Relaxed point defects in HfW2B4 (Immm)

Each is one defect in a periodic cell, named by the atoms that it adds and removes. Nearby atoms may have rearranged, and its site needn't be the most stable one. Unless it was free, the lattice is the bulk crystal's, which may come from another functional.

One interstitial H atom (B16HHf4W8), relaxed in r2SCAN with the lattice free:
29
Lattice="0 -6.6202 0.006 -6.2336 3.3102 -0.0008 -10.9064 11.5918 -6.932" pbc="T T T"
B -12.465 6.625 -6.099
B -15.574 9.93 -6.066
B -12.462 9.929 -5.996
B -15.585 13.244 -6.023
B -14.069 6.626 -5.093
B -10.882 6.627 -5.13
B -14.003 9.934 -5.099
B -10.903 9.933 -5.075
W -9.337 5.02 -4.373
W -12.466 5.125 -4.406
W -12.464 8.127 -4.37
W -9.363 8.225 -4.378
H -6.228 0.024 -3.619
W -4.663 0.079 -2.654
W -7.791 0.069 -2.636
W -7.808 3.231 -2.647
W -4.663 3.218 -2.638
B -6.228 4.923 -1.953
B -3.155 -1.658 -1.944
B -6.235 1.671 -1.868
B -3.078 1.651 -1.949
B -4.68 -1.658 -1.017
B -4.672 1.654 -0.951
B -7.783 4.958 -1.02
B -1.563 -1.654 -0.947
Hf -3.115 -3.313 -0.049
Hf -6.231 -0.005 -0.048
Hf -3.121 -0.003 -0.043
Hf -6.23 3.306 -0.049
